Relaxed structures: Mo(110) on TiC(110) (rock salt structure)

The metal film is strained to fit the substrate, and the learned potential PET-MAD placed it. DFT then relaxed the substrate's upper half and the film's two nearest planes, with the rest of the film rigid.

The substrate's slab alone (36 C and 36 Ti atoms), relaxed in r2SCAN+rVV10:
72
Lattice="3.0553 4.3209 0 -12.2212 8.6417 0 0 0 27.3119" pbc="T T F"
C -3.056 2.162 5.5
C -0.001 2.162 5.5
C -9.167 6.483 5.5
C -6.112 6.483 5.5
C -3.056 6.483 5.5
C -9.167 10.804 5.5
Ti 0.001 0 5.62
Ti -6.11 4.321 5.62
Ti -3.055 4.321 5.62
Ti 0.001 4.321 5.62
Ti -9.165 8.641 5.62
Ti -6.11 8.641 5.62
Ti -1.528 2.16 6.975
Ti 1.527 2.16 6.975
C -4.583 4.321 6.951
C -1.527 4.321 6.951
C 1.528 4.321 6.951
Ti -7.638 6.481 6.975
Ti -4.583 6.481 6.975
Ti -1.528 6.481 6.975
C -10.693 8.642 6.951
C -7.638 8.642 6.951
C -4.583 8.642 6.951
Ti -7.638 10.802 6.975
Ti 0 0 8.559
C -3.055 2.16 8.559
C 0 2.16 8.559
Ti -6.111 4.321 8.559
Ti -3.055 4.321 8.559
Ti 0 4.321 8.559
C -9.166 6.481 8.559
C -6.111 6.481 8.559
C -3.055 6.481 8.559
Ti -9.166 8.642 8.559
Ti -6.111 8.642 8.559
C -9.166 10.802 8.559
Ti -1.527 2.16 10.003
Ti 1.528 2.16 10.003
C -4.583 4.321 10.026
C -1.527 4.321 10.026
C 1.528 4.321 10.026
Ti -7.638 6.481 10.003
Ti -4.583 6.481 10.003
Ti -1.527 6.481 10.003
C -10.693 8.642 10.026
C -7.638 8.642 10.026
C -4.583 8.642 10.026
Ti -7.638 10.802 10.003
Ti 0 0 11.626
C -3.055 2.161 11.639
C 0 2.16 11.639
Ti -6.111 4.321 11.626
Ti -3.055 4.321 11.626
Ti 0 4.321 11.626
C -9.166 6.481 11.639
C -6.11 6.481 11.639
C -3.055 6.481 11.639
Ti -9.166 8.642 11.626
Ti -6.111 8.642 11.626
C -9.166 10.802 11.639
Ti -1.527 2.16 12.959
Ti 1.528 2.16 12.959
Ti -7.638 6.481 12.959
Ti -4.583 6.481 12.959
Ti -1.527 6.481 12.959
Ti -7.638 10.802 12.959
C -4.583 4.321 13.075
C -1.527 4.321 13.075
C 1.528 4.321 13.075
C -10.693 8.642 13.075
C -7.638 8.642 13.075
C -4.583 8.642 13.075

The strained film alone (44 Mo atoms), relaxed in r2SCAN+rVV10:
44
Lattice="3.0553 4.3209 0 -12.2212 8.6417 0 0 0 27.3119" pbc="T T F"
Mo -0.646 2.519 15.58
Mo -3.146 3.697 15.58
Mo 2.132 4.09 15.58
Mo -5.646 4.876 15.58
Mo -0.368 5.268 15.58
Mo -8.145 6.054 15.58
Mo -2.868 6.447 15.58
Mo -5.368 7.625 15.58
Mo -7.868 8.804 15.58
Mo -10.367 9.982 15.58
Mo -7.59 11.553 15.58
Mo -2.038 1.731 17.67
Mo 0.74 3.302 17.67
Mo -1.76 4.48 17.67
Mo -4.26 5.659 17.67
Mo -6.759 6.837 17.67
Mo -1.482 7.23 17.67
Mo -9.259 8.015 17.67
Mo -3.982 8.408 17.67
Mo -11.759 9.194 17.67
Mo -6.482 9.587 17.67
Mo -8.982 10.765 17.67
Mo -0.647 2.517 19.874
Mo -3.147 3.695 19.874
Mo 2.131 4.088 19.874
Mo -5.647 4.874 19.874
Mo -0.369 5.266 19.874
Mo -8.146 6.052 19.874
Mo -2.869 6.445 19.874
Mo -5.369 7.623 19.874
Mo -7.869 8.802 19.874
Mo -10.368 9.98 19.874
Mo -7.591 11.551 19.874
Mo -2.036 1.731 22.097
Mo 0.742 3.302 22.097
Mo -1.758 4.481 22.097
Mo -4.258 5.659 22.097
Mo -6.758 6.838 22.097
Mo -1.48 7.23 22.097
Mo -9.257 8.016 22.097
Mo -3.98 8.409 22.097
Mo -11.757 9.194 22.097
Mo -6.48 9.587 22.097
Mo -8.98 10.766 22.097
